Relaxed structures from a DFT study of an adatom of Ru on free-standing monolayer h-BN

They can include metastable forms and reference structures, such as a clean host or a free molecule. Learned potentials proposed many of the starting structures, and made any amorphous part.

A slab (B81N81Ru, charge -1, net moment 1 μB), relaxed in HSE06:
163
Lattice="22.4557 0 0 -11.2278 19.4472 0 0 0 16" pbc="T T F"
N -3.743 7.927 6.944
N -1.248 7.928 6.938
N 1.248 7.927 6.944
B -4.989 8.644 6.947
B -2.495 8.644 6.937
B 0 8.644 6.937
B 2.494 8.644 6.948
N -4.989 10.085 6.942
N -2.495 10.086 6.933
N 0 10.086 6.933
N 2.494 10.085 6.943
B -3.742 10.805 6.938
B -1.248 10.805 6.933
B 1.247 10.805 6.939
N -3.741 12.244 6.941
N -1.248 12.245 6.936
N 1.246 12.244 6.942
B -2.495 12.965 6.942
B 0 12.965 6.942
B 7.484 -0.002 6.997
B 9.98 -0.001 6.987
B 12.477 -0.002 6.999
N 4.991 1.44 7.036
N 7.486 1.44 7.001
N 9.98 1.44 6.991
N 12.475 1.44 7.003
N 14.97 1.44 7.038
B 6.233 2.158 7.014
B 8.731 2.159 6.995
B 11.229 2.159 6.995
B 13.727 2.158 7.015
N -1.248 3.615 7.012
N 1.248 3.61 7.024
N 3.742 3.603 7.021
N 6.237 3.601 7.004
N 8.733 3.601 6.992
N 11.228 3.601 6.993
N 13.723 3.601 7.005
N 16.218 3.603 7.022
N 18.712 3.61 7.025
B -2.494 4.324 6.999
B -0.001 4.324 6.999
B 2.491 4.321 7.006
B 4.986 4.319 7.002
B 7.483 4.32 6.993
B 9.98 4.321 6.989
B 12.478 4.32 6.993
B 14.975 4.319 7.003
B 17.47 4.321 7.007
N -2.495 5.77 6.964
N 0 5.77 6.964
N 2.495 5.766 6.975
N 4.99 5.763 6.982
N 7.485 5.762 6.983
N 9.98 5.762 6.984
N 12.476 5.762 6.983
N 14.971 5.763 6.982
N 17.465 5.766 6.975
B -3.742 6.484 6.96
B -1.248 6.484 6.954
B 1.247 6.484 6.96
B 3.741 6.482 6.971
B 6.236 6.482 6.978
B 8.732 6.482 6.981
B 11.229 6.482 6.981
B 13.725 6.482 6.978
B 16.22 6.482 6.971
N 3.742 7.924 6.957
N 6.237 7.923 6.969
N 8.733 7.923 6.977
N 11.228 7.923 6.977
N 13.723 7.923 6.969
N 16.218 7.924 6.956
B 4.989 8.644 6.961
B 7.485 8.645 6.974
B 9.98 8.645 6.98
B 12.476 8.645 6.973
B 14.971 8.644 6.96
N 4.989 10.083 6.959
N 7.484 10.083 6.977
N 9.98 10.083 6.986
N 12.476 10.083 6.976
N 14.972 10.083 6.958
B -6.237 10.804 6.951
B 3.742 10.804 6.953
B 6.237 10.805 6.972
B 8.733 10.808 6.991
B 11.228 10.808 6.99
B 13.724 10.805 6.971
N -6.235 12.243 6.956
N 3.74 12.243 6.958
N 6.234 12.242 6.982
N 8.732 12.243 7.01
N 11.229 12.243 7.009
N 13.726 12.242 6.98
B -7.484 12.965 6.974
B -4.989 12.965 6.952
B 2.494 12.965 6.954
B 4.989 12.965 6.976
B 7.484 12.968 7.008
B 9.98 12.974 7.033
B 12.477 12.968 7.007
N -7.479 14.401 6.989
N -4.986 14.403 6.962
N -2.494 14.404 6.95
N -0.001 14.404 6.951
N 2.491 14.403 6.964
N 4.984 14.401 6.991
N 7.478 14.399 7.035
N 12.482 14.399 7.034
B -8.731 15.126 7.025
B -6.237 15.125 6.984
B -3.742 15.125 6.962
B -1.248 15.125 6.955
B 1.247 15.125 6.963
B 3.742 15.125 6.986
B 6.236 15.126 7.026
N -6.232 16.563 7.001
N -3.74 16.565 6.974
N -1.248 16.565 6.966
N 1.245 16.565 6.975
N 3.737 16.563 7.003
B -7.486 17.284 7.039
B -4.99 17.285 6.994
B -2.495 17.286 6.975
B 0 17.286 6.975
B 2.495 17.285 6.996
B 4.991 17.284 7.04
N -4.987 18.725 7.006
N -2.494 18.726 6.984
N -0.001 18.726 6.985
N 2.492 18.725 7.008
N 9.98 18.725 7.01
B -6.241 19.444 7.035
B 3.746 19.444 7.037
N 2.496 1.442 7.1
N 17.464 1.442 7.102
N 0.001 1.463 7.136
N 19.959 1.462 7.137
B -1.247 2.166 7.09
B 1.237 2.16 7.089
B 3.734 2.156 7.054
B 16.227 2.156 7.056
B 18.724 2.16 7.09
N 9.98 14.401 7.08
B 8.729 15.134 7.09
B 11.232 15.134 7.09
N -8.723 16.56 7.051
N 6.227 16.56 7.052
B -9.98 17.283 7.127
B 7.485 17.283 7.128
N -7.479 18.724 7.061
N 4.984 18.724 7.063
B -8.741 19.439 7.117
B 6.246 19.439 7.119
N 8.716 16.551 7.153
N 11.244 16.551 7.153
N -9.964 18.719 7.176
N 7.469 18.719 7.177
B 19.972 -0.001 7.3
B 22.445 -0.001 7.299
B 9.98 17.297 7.313
Ru 9.983 18.699 9.067

A slab (B81N81Ru, charge -2, net moment 2 μB), relaxed in r2SCAN+rVV10:
163
Lattice="22.4948 0 0 -11.2474 19.4811 0 0 0 16" pbc="T T F"
N -3.749 7.941 6.938
N -1.249 7.943 6.932
N 1.25 7.941 6.94
B -4.997 8.659 6.94
B -2.499 8.659 6.93
B 0 8.659 6.93
B 2.498 8.659 6.942
N -4.997 10.102 6.931
N -2.499 10.104 6.919
N 0 10.104 6.919
N 2.498 10.102 6.933
B -6.247 10.824 6.943
B -3.748 10.823 6.924
B -1.249 10.823 6.918
B 1.249 10.823 6.926
B 3.748 10.824 6.945
N -6.244 12.264 6.945
N -3.747 12.265 6.924
N -1.249 12.266 6.917
N 1.248 12.265 6.925
N 3.745 12.264 6.947
B -4.998 12.988 6.939
B -2.499 12.987 6.924
B 0 12.987 6.925
B 2.499 12.988 6.941
N -4.994 14.428 6.948
N -2.498 14.429 6.931
N -0.001 14.429 6.932
B -3.749 15.151 6.947
B -1.249 15.151 6.938
B 1.25 15.151 6.948
N -1.249 16.593 6.949
N 5 1.442 7.045
N 7.499 1.442 6.999
N 9.998 1.442 6.985
N 12.497 1.442 6.999
N 14.996 1.442 7.044
B 6.241 2.16 7.019
B 8.746 2.162 6.992
B 11.25 2.162 6.992
B 13.755 2.16 7.018
N -1.249 3.623 7.027
N 1.25 3.617 7.041
N 3.749 3.609 7.034
N 6.248 3.607 7.008
N 8.748 3.607 6.99
N 11.248 3.607 6.99
N 13.748 3.607 7.006
N 16.247 3.609 7.032
N 18.746 3.617 7.039
B -2.496 4.328 7.014
B -0.002 4.328 7.014
B 2.492 4.326 7.02
B 4.991 4.324 7.01
B 7.494 4.326 6.994
B 9.998 4.327 6.988
B 12.502 4.326 6.993
B 15.005 4.324 7.008
B 17.504 4.325 7.018
N -2.499 5.782 6.969
N 0.001 5.782 6.97
N 2.499 5.777 6.98
N 4.998 5.773 6.985
N 7.498 5.772 6.983
N 9.998 5.772 6.982
N 12.498 5.772 6.982
N 14.998 5.773 6.983
N 17.497 5.777 6.978
B -3.747 6.493 6.962
B -1.249 6.494 6.957
B 1.248 6.494 6.964
B 3.746 6.492 6.974
B 6.245 6.493 6.979
B 8.747 6.494 6.981
B 11.249 6.494 6.98
B 13.751 6.493 6.977
B 16.25 6.492 6.972
N 3.748 7.938 6.954
N 6.248 7.937 6.968
N 8.748 7.937 6.977
N 11.248 7.937 6.976
N 13.748 7.937 6.966
N 16.247 7.938 6.952
B 4.997 8.659 6.959
B 7.497 8.661 6.974
B 9.998 8.662 6.982
B 12.498 8.661 6.973
B 14.999 8.659 6.957
N 4.997 10.101 6.954
N 7.497 10.101 6.977
N 9.998 10.101 6.99
N 12.499 10.101 6.976
N 14.999 10.101 6.952
B 6.248 10.826 6.971
B 8.748 10.831 6.996
B 11.248 10.831 6.996
B 13.748 10.826 6.969
N 6.244 12.263 6.981
N 8.747 12.265 7.02
N 11.249 12.265 7.019
N 13.752 12.263 6.979
B -7.497 12.989 6.97
B 4.998 12.989 6.973
B 7.498 12.995 7.017
B 9.998 13.003 7.05
B 12.498 12.995 7.015
N -7.49 14.425 6.985
N 2.495 14.427 6.95
N 4.991 14.425 6.988
N 7.49 14.424 7.045
N 12.506 14.424 7.043
B -8.748 15.154 7.031
B -6.248 15.152 6.977
B 3.749 15.152 6.979
B 6.249 15.154 7.033
N -6.241 16.59 6.995
N -3.745 16.592 6.96
N 1.247 16.592 6.961
N 3.742 16.59 6.997
B -7.501 17.314 7.043
B -5.001 17.314 6.987
B -2.5 17.315 6.962
B 0.001 17.315 6.962
B 2.502 17.314 6.988
B 5.002 17.314 7.044
N -4.995 18.757 7.003
N -2.498 18.758 6.974
N -0.001 18.758 6.974
N 2.496 18.757 7.003
N 9.998 18.76 6.951
B -6.256 19.476 7.041
B -3.752 19.478 6.993
B -1.249 19.479 6.978
B 1.253 19.478 6.993
B 3.757 19.476 7.041
N 2.501 1.444 7.122
N 17.495 1.444 7.121
B -1.249 2.165 7.116
B 1.232 2.159 7.115
B 3.735 2.156 7.071
B 16.261 2.156 7.07
B 18.764 2.159 7.114
N 9.998 14.427 7.101
B 8.745 15.17 7.112
B 11.25 15.17 7.111
N -8.735 16.587 7.055
N 6.236 16.587 7.057
B 7.502 17.315 7.146
B 12.494 17.315 7.145
N -7.491 18.755 7.067
N 4.992 18.755 7.068
B -8.764 19.469 7.135
B 6.265 19.469 7.135
N 0.001 1.466 7.165
N 19.995 1.466 7.165
N 8.73 16.58 7.178
N 11.265 16.58 7.177
N -9.979 18.749 7.194
N 7.48 18.749 7.195
B 8.775 19.468 7.349
B 11.221 19.468 7.35
B 9.998 17.349 7.371
Ru 9.998 18.739 9.083

A slab (B81N81Ru, charge -2), relaxed in r2SCAN+rVV10:
163
Lattice="22.4948 0 0 -11.2474 19.4811 0 0 0 16" pbc="T T F"
N -3.748 7.941 6.949
N -1.249 7.942 6.935
N 1.25 7.941 6.928
N 3.749 7.938 6.929
N 6.248 7.937 6.941
B -4.997 8.659 6.946
B -2.498 8.659 6.927
B 0 8.659 6.915
B 2.498 8.659 6.915
B 4.997 8.659 6.929
N -4.997 10.102 6.928
N -2.498 10.103 6.9
N 0 10.103 6.887
N 2.499 10.102 6.894
N 4.998 10.101 6.922
B -6.246 10.824 6.948
B -3.748 10.823 6.91
B -1.249 10.823 6.886
B 1.249 10.823 6.884
B 3.748 10.824 6.907
N -3.747 12.265 6.905
N -1.249 12.266 6.877
N 1.248 12.265 6.877
N 3.746 12.264 6.91
B -4.997 12.987 6.935
B -2.498 12.987 6.891
B 0 12.987 6.877
B 2.499 12.987 6.897
N -4.994 14.428 6.948
N -2.498 14.429 6.898
N -0.001 14.429 6.884
N 2.496 14.428 6.909
B -3.748 15.151 6.929
B -1.249 15.151 6.896
B 1.25 15.151 6.903
N -3.745 16.593 6.945
N -1.249 16.593 6.91
N 1.247 16.593 6.922
B -2.499 17.315 6.933
B 0.001 17.315 6.923
N -2.498 18.758 6.948
N -0.001 18.758 6.942
B -1.249 19.479 6.949
N 7.499 1.442 6.984
N 9.998 1.442 6.959
N 12.497 1.442 6.983
B 6.243 2.161 7.014
B 8.747 2.162 6.969
B 11.25 2.162 6.971
B 13.753 2.161 7.017
N 6.249 3.607 6.997
N 8.748 3.607 6.967
N 11.248 3.607 6.973
N 13.748 3.607 7.01
B 2.494 4.328 7.049
B 4.993 4.326 7.007
B 7.495 4.327 6.974
B 9.998 4.328 6.966
B 12.501 4.327 6.986
B 15.003 4.326 7.025
N -2.499 5.781 7.013
N 0.001 5.781 7.006
N 2.5 5.777 6.99
N 4.999 5.773 6.971
N 7.498 5.772 6.96
N 9.998 5.772 6.963
N 12.498 5.772 6.978
N 14.998 5.773 6.997
N 17.496 5.777 7.011
B -3.746 6.495 6.991
B -1.249 6.495 6.984
B 1.248 6.495 6.974
B 3.746 6.493 6.963
B 6.246 6.493 6.956
B 8.747 6.494 6.96
B 11.249 6.494 6.97
B 13.75 6.493 6.982
B 16.25 6.493 6.99
N 8.748 7.937 6.96
N 11.248 7.937 6.973
N 13.748 7.937 6.972
N 16.247 7.938 6.963
B 7.498 8.661 6.954
B 9.998 8.662 6.976
B 12.499 8.661 6.978
B 14.999 8.659 6.965
N 7.498 10.101 6.965
N 9.998 10.101 6.998
N 12.499 10.101 6.993
N 14.999 10.101 6.963
B 6.248 10.826 6.952
B 8.748 10.83 7.002
B 11.248 10.83 7.017
B 13.749 10.826 6.989
N -6.244 12.264 6.955
N 6.245 12.263 6.972
N 8.747 12.265 7.044
N 13.752 12.263 7.013
B -7.496 12.989 6.997
B 4.998 12.989 6.951
B 7.497 12.994 7.032
N -7.49 14.426 7.023
N 4.992 14.426 6.976
B -6.246 15.151 6.997
B 3.748 15.151 6.954
B 6.247 15.153 7.047
N -6.24 16.591 7.02
N 3.742 16.591 6.981
B -4.998 17.314 6.99
B 2.5 17.314 6.963
N -4.994 18.757 7.005
N 2.496 18.757 6.987
B -3.751 19.478 6.979
B 1.252 19.478 6.97
B 3.754 19.476 7.044
N 5.001 1.442 7.059
N 14.995 1.442 7.056
B 3.738 2.158 7.1
B 16.259 2.158 7.103
N -1.249 3.623 7.113
N 1.252 3.619 7.101
N 3.75 3.61 7.053
N 16.247 3.609 7.067
N 18.745 3.618 7.109
B -2.497 4.33 7.08
B -0.002 4.33 7.075
B 17.503 4.328 7.064
N 11.249 12.265 7.06
B 9.998 13.001 7.095
B 12.5 12.994 7.063
N 7.49 14.424 7.078
N 12.506 14.424 7.111
B -8.745 15.153 7.088
N -8.734 16.587 7.121
N 6.236 16.587 7.084
B -7.498 17.314 7.086
B 5 17.314 7.051
N -7.487 18.755 7.11
N 4.989 18.755 7.085
N 9.999 18.76 7.092
B -6.252 19.476 7.059
N 2.504 1.445 7.179
N 17.493 1.445 7.175
B -1.249 2.165 7.224
B 1.236 2.162 7.189
B 18.761 2.161 7.191
N 9.998 14.426 7.171
B 8.743 15.166 7.173
B 11.252 15.166 7.191
B -9.996 17.316 7.228
B 7.497 17.316 7.202
B -8.757 19.47 7.193
B 6.259 19.469 7.177
N 0.005 1.469 7.274
N 19.992 1.468 7.274
N 8.727 16.578 7.257
N 11.268 16.579 7.275
N 7.474 18.749 7.258
N -9.972 18.75 7.277
B 9.996 17.332 7.465
B 8.761 19.471 7.465
B 11.233 19.473 7.475
Ru 9.995 18.757 9.123

A slab (B81N81Ru, charge -2, net moment 2 μB), relaxed in HSE06:
163
Lattice="22.4557 0 0 -11.2278 19.4472 0 0 0 16" pbc="T T F"
N 11.227 16.549 7.032
N -9.966 18.736 7.03
N 9.966 18.735 7.041
B 2.496 0.001 7.107
B 19.959 0.001 7.126
N 2.498 1.447 7.13
N 4.992 1.441 7.142
N 19.958 1.447 7.149
B 3.739 2.16 7.145
N -1.246 12.244 7.15
N 11.228 12.242 7.15
B 12.477 12.968 7.15
N -7.478 14.4 7.147
N 9.976 14.399 7.139
N 12.48 14.399 7.132
B -8.728 15.128 7.149
B 11.228 15.124 7.113
N -6.229 16.562 7.145
B -7.486 17.281 7.147
N -7.478 18.726 7.128
N -4.986 18.726 7.149
B -6.24 19.444 7.144
B 0 0 7.201
B 7.485 -0.002 7.158
B 9.98 -0.001 7.168
B 12.476 -0.001 7.177
B 14.971 -0.002 7.181
N 7.486 1.44 7.157
N 9.981 1.44 7.168
N 12.475 1.44 7.176
N 14.97 1.44 7.18
N 17.464 1.441 7.17
N 0 1.46 7.164
B -1.243 2.163 7.163
B 1.243 2.163 7.153
B 6.235 2.159 7.155
B 8.732 2.16 7.167
B 11.228 2.16 7.176
B 13.724 2.16 7.182
B 16.221 2.159 7.179
B 18.717 2.16 7.168
N -1.248 3.61 7.161
N 1.249 3.61 7.153
N 3.744 3.605 7.151
N 6.238 3.602 7.157
N 8.733 3.601 7.165
N 11.228 3.601 7.173
N 13.723 3.601 7.179
N 16.218 3.602 7.179
N 18.712 3.605 7.172
B -2.494 4.323 7.169
B 0 4.324 7.162
B 2.494 4.323 7.155
B 4.989 4.322 7.158
B 7.484 4.321 7.165
B 9.98 4.321 7.173
B 12.476 4.321 7.179
B 14.972 4.321 7.182
B 17.467 4.322 7.178
N -2.495 5.766 7.165
N 0 5.768 7.159
N 2.496 5.766 7.154
N 4.991 5.764 7.157
N 7.485 5.762 7.163
N 9.98 5.762 7.169
N 12.476 5.762 7.174
N 14.971 5.762 7.177
N 17.465 5.764 7.173
B -3.742 6.483 7.17
B -1.247 6.484 7.163
B 1.248 6.484 7.158
B 3.742 6.483 7.158
B 6.237 6.482 7.163
B 8.733 6.482 7.169
B 11.228 6.482 7.174
B 13.723 6.482 7.177
B 16.219 6.482 7.176
N -3.742 7.924 7.163
N -1.247 7.926 7.156
N 1.248 7.926 7.153
N 3.743 7.924 7.155
N 6.237 7.923 7.16
N 8.733 7.922 7.166
N 11.228 7.922 7.169
N 13.723 7.922 7.171
N 16.219 7.923 7.169
B -4.989 8.643 7.167
B -2.495 8.644 7.16
B 0 8.644 7.156
B 2.495 8.644 7.156
B 4.99 8.643 7.161
B 7.485 8.643 7.166
B 9.98 8.644 7.169
B 12.476 8.644 7.171
B 14.971 8.643 7.17
N -4.988 10.083 7.159
N -2.494 10.084 7.153
N 0 10.084 7.15
N 2.494 10.084 7.152
N 4.989 10.083 7.158
N 7.484 10.082 7.163
N 9.98 10.083 7.163
N 12.476 10.083 7.163
N 14.972 10.082 7.163
B -6.236 10.803 7.161
B -3.741 10.804 7.157
B -1.247 10.804 7.154
B 1.247 10.804 7.154
B 3.742 10.804 7.159
B 6.237 10.803 7.164
B 8.732 10.805 7.165
B 11.228 10.806 7.161
B 13.724 10.805 7.163
N -6.234 12.242 7.154
N -3.74 12.243 7.152
N 1.247 12.244 7.152
N 3.74 12.243 7.158
N 6.234 12.242 7.162
N 8.73 12.241 7.161
N 13.726 12.241 7.154
B -7.483 12.965 7.154
B -4.988 12.964 7.155
B -2.494 12.964 7.154
B 0 12.964 7.155
B 2.494 12.964 7.16
B 4.988 12.964 7.166
B 7.483 12.965 7.164
B 9.979 12.968 7.154
N -4.985 14.402 7.151
N -2.492 14.404 7.152
N 0 14.404 7.155
N 2.493 14.404 7.161
N 4.985 14.402 7.168
N 7.478 14.4 7.163
B -6.235 15.124 7.152
B -3.741 15.124 7.154
B -1.247 15.124 7.158
B 1.247 15.124 7.163
B 3.741 15.124 7.17
B 6.236 15.124 7.171
B 8.729 15.128 7.163
N -8.715 16.556 7.156
N -3.738 16.564 7.152
N -1.246 16.565 7.158
N 1.246 16.565 7.166
N 3.739 16.564 7.172
N 6.23 16.562 7.17
N 8.716 16.556 7.174
B -9.98 17.286 7.201
B -4.989 17.284 7.151
B -2.494 17.285 7.159
B 0 17.286 7.167
B 2.494 17.285 7.174
B 4.989 17.284 7.175
B 7.486 17.281 7.171
B 9.981 17.286 7.211
N -2.493 18.726 7.16
N 0 18.726 7.168
N 2.494 18.726 7.176
N 4.986 18.726 7.177
N 7.478 18.726 7.154
B 6.24 19.444 7.171
Ru 11.237 17.998 8.97

A slab (B81N81Ru, charge +1, net moment 3 μB), relaxed in HSE06:
163
Lattice="22.4557 0 0 -11.2278 19.4472 0 0 0 16" pbc="T T F"
B 7.488 0.002 6.931
B 9.98 0.001 6.918
B 12.472 0.002 6.927
N 7.486 1.442 6.936
N 9.98 1.442 6.923
N 12.474 1.442 6.933
B 8.734 2.163 6.928
B 11.226 2.163 6.927
N 8.733 3.602 6.929
N 11.227 3.603 6.929
B 7.488 4.324 6.936
B 9.98 4.324 6.926
B 12.471 4.324 6.936
N 4.991 5.763 6.948
N 7.486 5.763 6.931
N 9.98 5.763 6.925
N 12.474 5.763 6.933
B 3.748 6.487 6.946
B 6.241 6.485 6.934
B 8.734 6.484 6.925
B 11.226 6.484 6.926
B 13.719 6.485 6.937
N -3.744 7.923 6.936
N -1.248 7.922 6.93
N 1.248 7.923 6.932
N 3.744 7.923 6.93
N 6.238 7.923 6.926
N 8.733 7.923 6.925
N 11.227 7.923 6.926
N 13.722 7.923 6.93
N 16.216 7.924 6.935
B -4.993 8.646 6.929
B -2.497 8.646 6.924
B 0.001 8.646 6.922
B 2.497 8.646 6.924
B 4.992 8.644 6.924
B 7.486 8.643 6.924
B 9.98 8.642 6.926
B 12.474 8.643 6.928
B 14.968 8.644 6.929
N -4.991 10.084 6.918
N -2.496 10.083 6.911
N 0 10.083 6.909
N 2.496 10.084 6.913
N 4.991 10.084 6.919
N 7.485 10.083 6.927
N 9.98 10.083 6.933
N 12.475 10.083 6.931
N 14.969 10.084 6.925
B -6.239 10.804 6.92
B -3.744 10.805 6.91
B -1.248 10.805 6.905
B 1.248 10.805 6.907
B 3.743 10.804 6.914
B 6.238 10.802 6.924
B 8.733 10.8 6.935
B 11.227 10.8 6.938
B 13.722 10.802 6.93
N -6.238 12.244 6.92
N -3.743 12.244 6.906
N -1.248 12.244 6.899
N 1.248 12.244 6.902
N 3.743 12.244 6.913
N 6.238 12.244 6.931
N 8.733 12.243 6.949
N 13.722 12.244 6.939
B -7.485 12.962 6.933
B -4.99 12.964 6.913
B -2.495 12.965 6.9
B 0 12.965 6.898
B 2.495 12.964 6.907
B 4.989 12.962 6.924
B 7.484 12.959 6.947
N -7.486 14.404 6.943
N -4.991 14.405 6.916
N -2.495 14.406 6.901
N 0 14.406 6.898
N 2.496 14.406 6.909
N 4.99 14.405 6.932
B -6.236 15.123 6.932
B -3.742 15.125 6.909
B -1.248 15.126 6.9
B 1.247 15.125 6.904
B 3.741 15.124 6.922
N -6.238 16.566 6.941
N -3.743 16.567 6.915
N -1.248 16.567 6.904
N 1.248 16.567 6.91
N 3.743 16.567 6.93
B -4.987 17.286 6.931
B -2.494 17.287 6.911
B -0.001 17.287 6.909
B 2.492 17.287 6.923
N -4.989 18.728 6.942
N -2.495 18.728 6.918
N 0 18.728 6.916
N 2.494 18.728 6.935
B 2.51 -0.001 7.014
B 4.998 0.002 6.965
B 14.962 0.002 6.957
B 17.449 0.001 7.001
N 2.497 1.442 7.043
N 4.992 1.442 6.974
N 14.968 1.442 6.969
N 17.462 1.442 7.037
B 3.755 2.166 7.002
B 6.243 2.164 6.953
B 13.716 2.164 6.95
B 16.205 2.167 6.999
N -1.249 3.608 7.003
N 1.25 3.604 7.03
N 3.745 3.603 6.992
N 6.239 3.603 6.951
N 13.721 3.603 6.951
N 16.215 3.603 6.994
N 18.71 3.604 7.036
B -2.504 4.335 7
B 0.007 4.335 6.996
B 2.506 4.33 6.994
B 4.997 4.326 6.963
B 14.963 4.326 6.965
B 17.454 4.33 6.999
N -2.497 5.763 6.969
N 0.001 5.763 6.966
N 2.497 5.763 6.964
N 14.968 5.763 6.952
N 17.463 5.764 6.969
B -3.748 6.489 6.958
B -1.248 6.489 6.952
B 1.252 6.488 6.953
B 16.212 6.487 6.951
N 11.227 12.243 6.953
B 9.98 12.957 6.964
B 12.476 12.959 6.954
N 7.485 14.404 6.964
N 9.98 14.403 6.993
N 12.475 14.403 6.975
B -8.73 15.118 6.966
B 6.235 15.119 6.953
B 8.731 15.113 6.994
B 11.229 15.113 7.002
N -8.732 16.564 6.981
N 6.237 16.565 6.966
N 8.732 16.564 7.03
N 11.228 16.564 7.041
B -9.972 17.274 7.013
B -7.48 17.283 6.965
B 4.984 17.284 6.952
B 7.477 17.274 6.997
N -9.971 18.722 7.026
N -7.483 18.728 6.981
N 4.988 18.728 6.969
N 7.478 18.724 7.005
N -0.001 1.443 7.136
N 19.959 1.442 7.144
B -1.249 2.191 7.052
B 1.273 2.176 7.074
B 18.687 2.176 7.077
B 9.98 17.257 7.072
N 9.978 18.728 7.132
B -11.202 19.432 7.08
B 8.706 19.433 7.055
Ru 21.289 0.667 9.102

A slab (B81N81Ru, net moment 2 μB), relaxed in HSE06:
163
Lattice="22.4557 0 0 -11.2278 19.4472 0 0 0 16" pbc="T T F"
B 4.995 -0.001 0.042
B 7.488 0 0.022
B 9.981 0 0.014
B 12.474 0 0.023
B 14.966 -0.001 0.044
N 0.011 1.447 0.039
N 4.994 1.441 0.044
N 7.487 1.441 0.023
N 9.981 1.441 0.015
N 12.474 1.441 0.024
N 14.967 1.441 0.046
N 19.951 1.447 0.039
B 6.24 2.161 0.032
B 8.734 2.161 0.017
B 11.227 2.161 0.018
B 13.721 2.161 0.034
N 3.745 3.603 0.05
N 6.239 3.602 0.029
N 8.734 3.602 0.016
N 11.228 3.602 0.017
N 13.722 3.602 0.032
B 4.992 4.323 0.036
B 7.486 4.322 0.02
B 9.981 4.322 0.014
B 12.475 4.322 0.022
B 14.969 4.323 0.039
N 2.497 5.766 0.044
N 4.992 5.763 0.029
N 7.486 5.763 0.016
N 9.981 5.763 0.012
N 12.475 5.763 0.019
N 14.97 5.763 0.032
N 17.464 5.766 0.047
B -3.744 6.487 0.045
B -1.247 6.488 0.048
B 1.249 6.487 0.042
B 3.744 6.484 0.032
B 6.239 6.483 0.019
B 8.733 6.483 0.013
B 11.228 6.483 0.014
B 13.722 6.483 0.023
B 16.217 6.484 0.035
N -3.743 7.927 0.032
N -1.247 7.927 0.033
N 1.249 7.927 0.029
N 3.744 7.925 0.022
N 6.239 7.923 0.015
N 8.733 7.923 0.012
N 11.228 7.923 0.013
N 13.723 7.923 0.019
N 16.217 7.925 0.026
B -4.991 8.645 0.025
B -2.495 8.646 0.027
B 0.001 8.646 0.025
B 2.496 8.645 0.021
B 4.991 8.644 0.017
B 7.486 8.643 0.014
B 9.981 8.643 0.013
B 12.475 8.643 0.016
B 14.97 8.644 0.021
N -4.99 10.085 0.017
N -2.495 10.086 0.016
N 0 10.086 0.014
N 2.496 10.085 0.014
N 4.991 10.084 0.014
N 7.486 10.083 0.016
N 9.981 10.083 0.018
N 12.476 10.083 0.019
N 14.971 10.084 0.018
B -6.237 10.804 0.017
B -3.742 10.805 0.013
B -1.247 10.805 0.011
B 1.248 10.805 0.011
B 3.743 10.804 0.013
B 6.238 10.803 0.017
B 8.733 10.803 0.021
B 11.228 10.803 0.022
B 13.723 10.803 0.02
N -6.237 12.244 0.017
N -3.742 12.245 0.009
N -1.247 12.245 0.005
N 1.247 12.245 0.007
N 3.742 12.244 0.014
N 6.237 12.243 0.023
N 8.733 12.243 0.031
N 11.228 12.243 0.032
N 13.724 12.243 0.026
B -7.484 12.963 0.024
B -4.989 12.964 0.013
B -2.495 12.965 0.006
B 0 12.965 0.005
B 2.495 12.964 0.011
B 4.989 12.963 0.022
B 7.485 12.963 0.033
B 9.981 12.963 0.038
B 12.477 12.963 0.035
N -7.482 14.403 0.031
N -4.988 14.404 0.016
N -2.494 14.405 0.005
N 0 14.405 0.005
N 2.494 14.404 0.014
N 4.988 14.403 0.03
N 7.484 14.402 0.046
N 12.478 14.402 0.047
B -8.729 15.122 0.044
B -6.235 15.124 0.026
B -3.741 15.125 0.011
B -1.247 15.126 0.005
B 1.247 15.125 0.01
B 3.741 15.124 0.025
B 6.235 15.122 0.043
N -6.234 16.564 0.033
N -3.741 16.565 0.015
N -1.247 16.566 0.007
N 1.246 16.565 0.014
N 3.739 16.564 0.033
B -7.481 17.284 0.048
B -4.987 17.286 0.025
B -2.494 17.286 0.011
B 0 17.286 0.011
B 2.493 17.286 0.025
B 4.986 17.284 0.048
N -4.986 18.726 0.029
N -2.494 18.727 0.014
N -0.001 18.727 0.015
N 2.492 18.726 0.03
N 9.981 18.715 0.04
N 2.502 1.44 0.068
N 17.459 1.44 0.07
B -1.247 2.176 0.116
B 1.261 2.168 0.067
B 3.747 2.161 0.055
B 16.214 2.162 0.057
B 18.7 2.169 0.069
N -1.247 3.621 0.088
N 1.251 3.607 0.068
N 16.216 3.603 0.052
N 18.71 3.607 0.07
B -2.495 4.33 0.071
B 0 4.33 0.07
B 2.498 4.325 0.054
B 17.463 4.325 0.057
N -2.496 5.77 0.056
N 0.002 5.77 0.055
N 9.981 14.403 0.052
B 8.731 15.122 0.056
B 11.23 15.122 0.057
N -8.727 16.561 0.056
N 6.232 16.561 0.055
N 8.73 16.561 0.07
N 11.232 16.561 0.07
B -9.973 17.282 0.071
B 7.478 17.282 0.071
B 9.981 17.272 0.069
N -9.963 18.717 0.088
N -7.478 18.725 0.055
N 4.983 18.725 0.056
N 7.468 18.717 0.089
B -11.214 19.44 0.115
B -8.725 19.443 0.07
B 6.231 19.443 0.071
B 8.72 19.44 0.116
Ru 21.208 0.723 1.896
